Relaxed surfaces of Y4P3 (R-3m)

Miller indices refer to the conventional cell with roughly a = 4.0 Å, c = 38.0 Å. A slab's termination, or an adsorbate's site, needn't be the most stable one. Unless it was free, the lattice is the bulk crystal's, which may come from another functional.

A (0001) slab (3 P and 4 Y atoms), relaxed in RPBE:
7
Lattice="3.974 0 0 -1.987 3.4416 0 0 0 24.804" pbc="T T F"
Y 0 0 7.557
P 1.987 1.147 9.053
Y 0 2.294 10.796
P 0 0 12.402
Y 1.987 1.147 14.008
P 0 2.294 15.751
Y 0 0 17.247

A (0001) slab with H added as an adsorbate (1 H, 9 P and 12 Y atoms), relaxed in RPBE with the first 12 atoms held:
22
Lattice="0 6.8831 0 -5.9609 3.4416 0 0 0 24.804" pbc="T T F"
Y 0 0 6.307
Y -1.987 3.442 6.307
Y -3.974 6.883 6.307
P -1.987 1.147 7.803
P -3.974 4.589 7.803
P 0 4.589 7.803
Y -3.974 2.294 9.546
Y 0 2.294 9.546
Y -1.987 5.736 9.546
P 0 0 11.152
P -1.987 3.442 11.152
P -3.974 6.883 11.152
Y -1.987 1.147 12.753
Y -3.974 4.589 12.754
Y 0 4.589 12.754
P -3.997 2.308 14.499
P -5.938 5.749 14.499
P -1.987 5.709 14.499
Y -0.086 0.05 15.989
Y -1.987 3.342 15.989
Y -3.888 6.933 15.989
H -1.987 1.147 16.833

A (0001) slab with H added as an adsorbate (1 H, 9 P and 12 Y atoms), relaxed in RPBE with the first 12 atoms held:
22
Lattice="0 6.8831 0 -5.9609 3.4416 0 0 0 24.804" pbc="T T F"
Y 0 0 6.307
Y -1.987 3.442 6.307
Y -3.974 6.883 6.307
P -1.987 1.147 7.803
P -3.974 4.589 7.803
P 0 4.589 7.803
Y -3.974 2.294 9.546
Y 0 2.294 9.546
Y -1.987 5.736 9.546
P 0 0 11.152
P -1.987 3.442 11.152
P -3.974 6.883 11.152
Y -1.987 1.18 12.754
Y -4.002 4.572 12.754
Y -5.933 8.014 12.754
P -1.987 5.736 14.309
P -3.974 2.294 14.596
P 0 2.294 14.596
Y -1.987 3.611 15.985
Y -3.828 6.799 15.985
Y -0.146 6.799 15.985
H -1.987 5.736 17.129

A (0001) slab with OH added as an adsorbate (1 H, 1 O, 9 P and 12 Y atoms), relaxed in RPBE with the first 12 atoms held:
23
Lattice="0 6.8831 0 -5.9609 3.4416 0 0 0 24.804" pbc="T T F"
Y 0 0 6.307
Y -1.987 3.442 6.307
Y -3.974 6.883 6.307
P -1.987 1.147 7.803
P -3.974 4.589 7.803
P 0 4.589 7.803
Y -3.974 2.294 9.546
Y 0 2.294 9.546
Y -1.987 5.736 9.546
P 0 0 11.152
P -1.987 3.442 11.152
P -3.974 6.883 11.152
Y -1.987 1.147 12.747
Y -3.974 4.589 12.757
Y 0 4.589 12.757
P -3.992 2.305 14.499
P -5.943 5.746 14.499
P -1.987 5.715 14.499
Y -0.108 0.063 16.013
Y -1.987 3.317 16.013
Y -3.866 6.946 16.013
O -1.987 1.147 17.141
H -1.987 1.148 18.113
